Relaxed point defects in Hf2PbO5 (P21/c)

Each is one defect in a periodic cell, named by the atoms that it adds and removes. Nearby atoms may have rearranged, and its site needn't be the most stable one. Unless it was free, the lattice is the bulk crystal's, which may come from another functional.

Sc in place of one Hf atom (Hf31O80Pb16Sc, charge +1), loosely relaxed in r2SCAN+rVV10:
128
Lattice="-1.1445 0 10.6425 -0.5723 -10.4237 5.3212 15.4941 0 0.0124" pbc="T T T"
O 2.069 -0.95 0.621
Sc 3.863 -0.018 0.893
O 12.536 -0.914 0.965
Hf 0.966 -2.401 1.486
Hf 11.419 -2.415 1.793
O 13.132 -3.508 1.989
O 4.605 -1.362 2.313
O 5.017 -3.955 2.462
O 14.971 -1.261 2.556
O -0.03 -3.945 2.776
O 9.929 -1.304 2.891
O 10.425 -3.947 3.057
O 1.853 -1.661 3.301
Hf 3.528 -2.806 3.549
O 12.265 -6.914 3.616
O 12.277 -1.704 3.623
Hf 13.965 -2.814 3.845
Pb 5.81 -0.124 3.819
Pb 5.899 -5.367 3.906
Hf 0.687 -5.397 4.135
Hf 0.701 -0.203 4.141
Pb 8.774 -8.014 4.167
Pb 8.776 -2.792 4.157
O 2.364 -4.265 4.399
Hf 11.136 -5.423 4.454
Hf 11.143 -0.21 4.451
O 12.836 -4.313 4.65
O 4.232 -1.295 4.949
O 4.228 -6.508 5.008
O 4.651 -9.144 5.068
O 4.718 -3.872 5.126
O 14.67 -6.56 5.193
O 14.691 -1.326 5.213
O -0.414 -9.093 5.423
O -0.327 -3.846 5.435
O 9.635 -1.305 5.547
O 9.639 -6.522 5.554
O 10.136 -9.095 5.716
O 10.131 -3.878 5.713
O 1.478 -6.049 6.002
O 1.546 -0.913 5.965
O 2.104 -8.696 6.065
Hf 3.194 -4.972 6.224
O 11.996 -6.121 6.281
O 11.993 -0.912 6.283
Hf 13.639 -10.222 6.518
Hf 13.669 -4.973 6.498
Pb 5.594 -2.384 6.508
Pb 5.448 -7.71 6.555
Hf 0.303 -7.57 6.692
Pb 8.488 -10.239 6.825
Pb 8.49 -5.03 6.826
Hf 0.389 -2.367 6.801
Hf 10.857 -7.614 7.114
O 2.07 -3.486 7.06
Hf 10.844 -2.398 7.112
O 12.563 -8.719 7.323
O 12.546 -3.51 7.317
O 3.941 -1.248 7.612
O 3.871 -6.449 7.682
O 4.094 -9.099 7.825
O 4.432 -3.881 7.778
O 14.394 -6.467 7.852
O 14.379 -1.28 7.886
O -0.554 -9.147 8.063
O -0.592 -3.954 8.098
O 9.365 -6.521 8.21
O 9.341 -1.31 8.201
O 9.866 -9.159 8.374
O 9.86 -3.954 8.374
O 1.265 -7.011 8.512
O 1.275 -1.595 8.644
O 11.718 -6.922 8.947
Hf 2.931 -2.803 8.874
O 11.69 -1.723 8.948
Hf 2.977 -7.892 9.075
Hf 13.407 -8.04 9.167
Pb 5.347 -5.349 9.151
Hf 13.376 -2.859 9.163
Pb 5.311 -0.167 9.186
Hf 0.127 -5.465 9.432
Pb 8.208 -8.018 9.47
Pb 8.203 -2.812 9.474
Hf -0.003 -0.268 9.497
O 1.8 -9.447 9.723
O 1.804 -4.325 9.694
Hf 10.566 -5.437 9.775
Hf 10.546 -0.225 9.768
O 12.281 -9.531 9.97
O 12.268 -4.336 9.979
O 3.704 -1.388 10.256
O 3.749 -6.522 10.361
O 4.149 -3.928 10.443
O 4.162 -9.077 10.529
O 14.141 -6.557 10.522
O 14.06 -1.369 10.533
O -0.864 -3.901 10.748
O -0.876 -9.079 10.759
O 9.058 -6.524 10.87
O 9.043 -1.32 10.869
O 9.566 -9.091 11.029
O 9.569 -3.888 11.033
O 1.05 -6.251 11.22
Hf 2.658 -5.003 11.547
Hf 2.649 -10.216 11.564
O 11.421 -6.13 11.603
Hf 13.106 -10.21 11.819
Hf 13.109 -5.006 11.824
Pb 5.072 -2.479 11.836
Pb 5.087 -7.638 11.928
Pb 7.914 -10.235 12.137
Hf -0.171 -7.615 12.147
Pb 7.916 -5.026 12.146
Hf 10.266 -7.614 12.428
O 1.505 -3.549 12.375
O 1.456 -8.843 12.548
O 11.967 -8.723 12.626
O 3.372 -6.495 12.98
O 3.867 -9.095 13.125
O 13.835 -6.491 13.18
O -1.193 -9.18 13.426
O 8.772 -6.517 13.533
O 9.269 -9.162 13.692
O 0.715 -6.821 13.933
Hf 2.416 -7.936 14.207
Hf 12.783 -8.055 14.468
O 11.657 -9.542 15.285
O 0.95 -9.192 15.289

Sc in place of one Hf atom (Hf31O80Pb16Sc, atomic moments summing to 0.5 μB), loosely relaxed in r2SCAN+rVV10:
128
Lattice="-1.1445 0 10.6425 -0.5723 -10.4237 5.3212 15.4941 0 0.0124" pbc="T T T"
O 2.058 -0.944 0.626
Sc 3.855 -0.009 0.896
O 12.535 -0.913 0.966
Hf 0.969 -2.402 1.49
Hf 11.411 -2.415 1.794
O 13.132 -3.507 1.987
O 4.606 -1.367 2.311
O 5.021 -3.965 2.471
O 14.966 -1.261 2.555
O -0.03 -3.947 2.778
O 9.922 -1.303 2.893
O 10.426 -3.939 3.055
O 1.844 -1.665 3.306
O 12.271 -6.913 3.617
Hf 3.542 -2.795 3.555
O 12.276 -1.706 3.624
Hf 13.964 -2.813 3.843
Pb 5.861 -0.105 3.792
Pb 5.902 -5.39 3.934
Hf 0.698 -5.392 4.14
Hf 0.7 -0.204 4.146
Pb 8.772 -8.01 4.161
Pb 8.747 -2.794 4.17
O 2.371 -4.263 4.401
Hf 11.132 -5.415 4.451
Hf 11.134 -0.213 4.45
O 12.844 -4.317 4.645
O 4.188 -1.282 4.937
O 4.208 -6.515 5.018
O 4.649 -9.141 5.072
O 4.729 -3.865 5.128
O 14.677 -6.561 5.19
O 14.686 -1.328 5.212
O -0.415 -9.094 5.421
O -0.326 -3.844 5.436
O 9.644 -6.52 5.548
O 9.636 -1.312 5.553
O 10.153 -9.089 5.71
O 10.162 -3.881 5.718
O 2.101 -8.693 6.035
O 1.479 -6.039 6.012
O 1.533 -0.906 5.975
Hf 3.216 -4.974 6.229
O 12.002 -6.125 6.277
O 11.994 -0.916 6.282
Hf 13.64 -10.222 6.515
Hf 13.672 -4.977 6.497
Pb 5.626 -2.346 6.47
Pb 5.47 -7.752 6.608
Hf 0.313 -7.569 6.689
Pb 8.483 -10.234 6.82
Pb 8.475 -5.03 6.813
Hf 0.396 -2.37 6.803
Hf 10.854 -7.612 7.11
O 2.073 -3.487 7.057
Hf 10.841 -2.405 7.111
O 12.564 -8.718 7.32
O 12.552 -3.513 7.317
O 3.951 -1.248 7.608
O 3.869 -6.444 7.694
O 3.977 -9.108 7.818
O 14.391 -6.468 7.849
O 4.442 -3.875 7.772
O 14.378 -1.283 7.883
O -0.553 -9.149 8.062
O -0.59 -3.955 8.1
O 9.37 -6.518 8.206
O 9.351 -1.312 8.203
O 9.871 -9.16 8.372
O 9.859 -3.955 8.377
O 1.251 -7.006 8.517
O 1.275 -1.605 8.646
O 11.721 -6.921 8.947
Hf 2.951 -2.806 8.868
O 11.695 -1.725 8.95
Hf 2.96 -7.894 9.086
Pb 5.349 -5.35 9.14
Hf 13.407 -8.04 9.164
Hf 13.376 -2.86 9.163
Pb 5.312 -0.172 9.196
Hf 0.133 -5.46 9.434
Pb 8.207 -8.016 9.465
Pb 8.192 -2.818 9.469
Hf -0.001 -0.273 9.492
O 1.773 -9.433 9.745
O 1.811 -4.323 9.695
Hf 10.56 -5.435 9.774
Hf 10.543 -0.226 9.767
O 12.278 -9.534 9.966
O 12.271 -4.34 9.976
O 3.691 -1.387 10.25
O 3.744 -6.515 10.369
O 4.157 -3.923 10.445
O 4.158 -9.079 10.526
O 14.142 -6.556 10.519
O 14.057 -1.371 10.533
O -0.885 -9.076 10.759
O -0.865 -3.899 10.75
O 9.062 -6.522 10.874
O 9.044 -1.324 10.865
O 9.574 -9.097 11.032
O 9.588 -3.889 11.037
O 1.046 -6.24 11.229
Hf 2.657 -10.221 11.561
O 11.426 -6.135 11.602
Hf 2.671 -4.999 11.554
Hf 13.104 -10.211 11.817
Hf 13.108 -5.007 11.823
Pb 5.071 -2.47 11.849
Pb 5.081 -7.639 11.926
Pb 7.907 -10.242 12.139
Hf -0.165 -7.616 12.148
Pb 7.914 -5.018 12.146
Hf 10.263 -7.616 12.428
O 1.507 -3.544 12.374
O 1.458 -8.833 12.539
O 11.969 -8.723 12.623
O 3.371 -6.498 12.986
O 3.862 -9.099 13.13
O 13.835 -6.49 13.178
O -1.196 -9.184 13.422
O 8.785 -6.51 13.531
O 9.28 -9.161 13.693
O 0.709 -6.825 13.94
Hf 2.418 -7.937 14.221
Hf 12.785 -8.055 14.466
O 0.948 -9.212 15.25
O 11.662 -9.548 15.28

Sc in place of one Hf atom (Hf63O160Pb32Sc, charge -1), relaxed in r2SCAN+rVV10:
256
Lattice="1.1445 10.4237 -10.6425 1.1445 -10.4237 -10.6425 -15.4941 0 -0.0124" pbc="T T T"
Hf -9.419 0.209 -20.423
O -0.65 -0.901 -20.325
Hf 1.047 0.224 -20.103
Pb -4.146 0.193 -19.795
O -0.09 1.704 -19.302
O -8.709 -1.27 -19.022
O -8.196 1.298 -18.861
O 1.749 -1.268 -18.741
O -13.24 1.25 -18.524
O -3.283 -1.3 -18.408
O -2.782 1.265 -18.239
O -11.408 -1.716 -17.961
Hf -9.708 -2.813 -17.764
Hf -9.727 2.407 -17.77
O -0.934 -1.708 -17.664
O -0.947 3.499 -17.659
Pb -7.343 -0.186 -17.464
Hf 0.763 -2.823 -17.449
Hf 0.783 2.419 -17.445
Hf -12.535 -0.216 -17.154
Pb -4.429 -2.793 -17.134
Pb -4.438 2.413 -17.138
O -10.83 0.881 -16.941
Hf -2.054 -0.2 -16.839
O -0.367 -4.316 -16.643
O -0.361 0.902 -16.641
O -8.993 -1.345 -16.362
O -8.979 3.873 -16.365
O -8.484 -3.909 -16.195
O -8.486 1.301 -16.189
O 1.464 -1.347 -16.079
O 1.432 3.85 -16.041
O -13.523 -3.869 -15.864
O -13.512 1.334 -15.865
O -3.569 -1.301 -15.747
O -3.585 3.905 -15.745
O -3.064 -3.871 -15.58
O -3.063 1.342 -15.58
O -11.69 -0.901 -15.298
O -11.679 4.31 -15.261
Hf -9.993 -5.003 -15.101
Hf -9.995 0.21 -15.101
Hf -10.012 5.425 -15.12
O -1.222 -6.109 -15.004
O -1.218 -0.896 -15.002
O -1.237 4.321 -14.998
Hf 0.476 -4.993 -14.788
Pb -7.629 -2.411 -14.808
Hf 0.48 0.226 -14.79
Pb -7.623 2.802 -14.81
Hf 0.491 5.421 -14.804
Pb -4.715 -5.018 -14.471
Hf -12.821 -2.387 -14.494
Pb -4.715 0.195 -14.477
Hf -12.821 2.842 -14.508
Pb -4.724 5.403 -14.475
O -11.124 -3.506 -14.279
O -11.124 1.702 -14.277
Hf -2.349 -2.393 -14.179
Hf -2.351 2.819 -14.18
O -0.654 -3.501 -13.984
O -0.655 1.713 -13.98
O -0.655 6.92 -13.979
O -9.28 -6.479 -13.703
O -9.28 -1.271 -13.7
O -9.271 3.939 -13.698
O -8.771 -3.912 -13.536
O -8.771 1.298 -13.534
O -8.774 6.518 -13.532
O 1.179 -6.473 -13.423
O 1.18 -1.263 -13.42
O 1.176 3.953 -13.401
O -13.81 -3.95 -13.206
O -13.814 1.259 -13.199
O -13.807 6.474 -13.195
O -3.857 -6.513 -13.085
O -3.858 -1.3 -13.087
O -3.861 3.912 -13.083
O -3.348 -3.942 -12.92
O -3.353 1.267 -12.918
O -3.351 6.478 -12.917
O -11.976 -6.924 -12.641
O -11.978 -1.713 -12.639
O -11.984 3.492 -12.624
Hf -10.279 -8.027 -12.441
Hf -10.278 -2.815 -12.441
Hf -10.283 2.397 -12.447
Hf -10.285 7.611 -12.445
O -1.506 -6.92 -12.341
O -1.507 -1.707 -12.343
O -1.51 3.501 -12.338
O -1.508 8.714 -12.341
Pb -7.915 5.017 -12.154
Hf 0.193 -8.035 -12.123
Pb -7.915 -5.406 -12.142
Hf 0.189 -2.827 -12.125
Pb -7.915 -0.192 -12.145
Hf 0.192 2.388 -12.128
Hf 0.189 7.596 -12.13
Pb -5.004 -8.011 -11.812
Hf -13.104 -5.429 -11.834
Pb -5.004 -2.799 -11.814
Hf -13.107 -0.22 -11.831
Pb -5.005 2.413 -11.815
Hf -13.107 4.991 -11.833
Pb -5.003 7.625 -11.816
O -11.405 -4.315 -11.622
O -11.409 0.893 -11.618
O -11.41 6.108 -11.617
Hf -2.634 -5.419 -11.512
Hf -2.637 -0.208 -11.518
Hf -2.638 5.002 -11.519
O -0.94 -9.528 -11.322
O -0.94 -4.315 -11.321
O -0.941 0.895 -11.321
O -0.941 6.105 -11.318
O -9.565 -6.552 -11.043
O -9.567 -1.341 -11.042
O -9.569 3.873 -11.039
O -9.563 9.084 -11.041
O -9.056 -9.118 -10.876
O -9.055 -3.907 -10.875
O -9.058 1.303 -10.873
O -9.059 6.515 -10.873
O 0.896 -6.55 -10.77
O 0.887 -1.346 -10.758
O 0.89 3.867 -10.751
O 0.891 9.077 -10.758
O -14.091 -3.869 -10.554
O -14.1 -9.08 -10.541
O -14.096 1.345 -10.54
O -14.098 6.553 -10.538
O -4.15 -6.517 -10.426
O -4.149 -1.302 -10.427
O -4.147 3.907 -10.424
O -4.146 9.118 -10.425
O -3.64 -9.087 -10.26
O -3.645 -3.872 -10.259
O -3.638 1.341 -10.258
O -3.637 6.551 -10.257
O -12.262 -6.101 -9.985
O -12.268 -0.892 -9.977
O -12.266 4.319 -9.972
O -12.264 9.527 -9.977
Hf -10.567 -5.001 -9.777
Hf -10.57 0.205 -9.781
Hf -10.566 5.421 -9.782
O -1.802 -6.108 -9.68
O -1.797 -0.896 -9.682
O -1.796 4.314 -9.68
Pb -8.198 -7.625 -9.481
Pb -8.197 -2.414 -9.482
Hf -0.097 0.217 -9.467
Pb -8.203 2.799 -9.489
Hf -0.098 5.429 -9.465
Pb -8.202 8.011 -9.488
Hf -0.086 -4.998 -9.45
Hf -13.391 -7.587 -9.155
Pb -5.298 -5.021 -9.155
Hf -13.4 -2.402 -9.164
Pb -5.291 0.191 -9.154
Hf -13.393 2.825 -9.172
Pb -5.289 5.406 -9.154
Hf -13.394 8.036 -9.174
O -11.692 -8.726 -8.969
O -11.688 -3.496 -8.962
O -11.697 1.71 -8.956
O -11.696 6.919 -8.957
Hf -2.92 -7.61 -8.854
Hf -2.924 -2.4 -8.851
Hf -2.925 2.814 -8.857
Hf -2.923 8.027 -8.858
O -1.249 -3.513 -8.659
O -1.227 1.712 -8.659
O -1.227 6.921 -8.659
O -9.847 -6.477 -8.385
O -9.843 -1.26 -8.384
O -9.854 3.946 -8.379
O -9.338 -3.912 -8.214
O -9.345 1.304 -8.212
O -9.345 6.512 -8.214
O 0.568 -6.506 -8.128
O 0.603 -1.251 -8.098
O 0.605 3.95 -8.095
O -14.404 -3.923 -7.915
O -14.383 1.268 -7.88
O -14.382 6.472 -7.88
O -4.439 -6.514 -7.766
O -4.436 -1.299 -7.762
O -4.431 3.911 -7.763
O -3.938 -3.944 -7.597
O -3.922 1.268 -7.598
O -3.923 6.479 -7.597
O -12.553 -6.956 -7.331
O -12.548 -1.706 -7.317
O -12.55 3.502 -7.316
Hf -10.853 -2.823 -7.112
Hf -10.851 2.398 -7.12
O -2.08 -1.707 -7.021
O -2.08 3.507 -7.021
Pb -8.472 -5.406 -6.822
Hf -0.37 -2.84 -6.805
Pb -8.486 -0.196 -6.824
Hf -0.383 2.389 -6.804
Pb -8.487 5.019 -6.826
Sc -13.659 -5.419 -6.503
Pb -5.585 -2.798 -6.49
Hf -13.677 -0.218 -6.516
Pb -5.574 2.41 -6.49
Hf -13.678 4.994 -6.512
O -11.944 -4.297 -6.285
O -11.98 0.903 -6.296
O -11.98 6.109 -6.296
Hf -3.214 -5.422 -6.196
Hf -3.207 -0.214 -6.199
Hf -3.21 5.005 -6.197
O -1.526 -4.319 -6.004
O -1.515 0.9 -6
O -10.134 -1.337 -5.713
O -10.138 3.874 -5.719
O -9.629 1.306 -5.554
O -9.588 -3.903 -5.549
O 0.319 -1.323 -5.444
O 0.32 3.871 -5.438
O -14.703 -3.829 -5.205
O -14.668 1.351 -5.221
O -4.716 -1.304 -5.104
O -4.717 3.909 -5.103
O -4.22 -3.871 -4.935
O -4.208 1.341 -4.936
O -12.838 -0.887 -4.657
O -12.836 4.318 -4.658
Hf -11.138 0.208 -4.46
O -2.367 -0.896 -4.359
Pb -8.762 -2.412 -4.155
Pb -8.772 2.799 -4.164
Hf -0.667 0.219 -4.147
Hf -13.972 -2.387 -3.857
Hf -13.964 2.825 -3.852
Pb -5.86 0.191 -3.833
O -12.27 -3.49 -3.632
O -12.266 1.711 -3.637
Hf -3.491 -2.402 -3.535
Hf -3.493 2.814 -3.534
O -1.796 1.713 -3.34
O -10.428 -1.262 -3.056
O -9.915 1.304 -2.893
O 0.029 -1.26 -2.776
O -14.952 1.263 -2.56
O -5.003 -1.301 -2.443
O -4.493 1.267 -2.276
O -13.127 -1.709 -1.989
Pb -9.059 -0.193 -1.504
Hf -14.254 -0.218 -1.188
O -12.552 0.895 -0.979
Hf -3.78 -0.21 -0.876
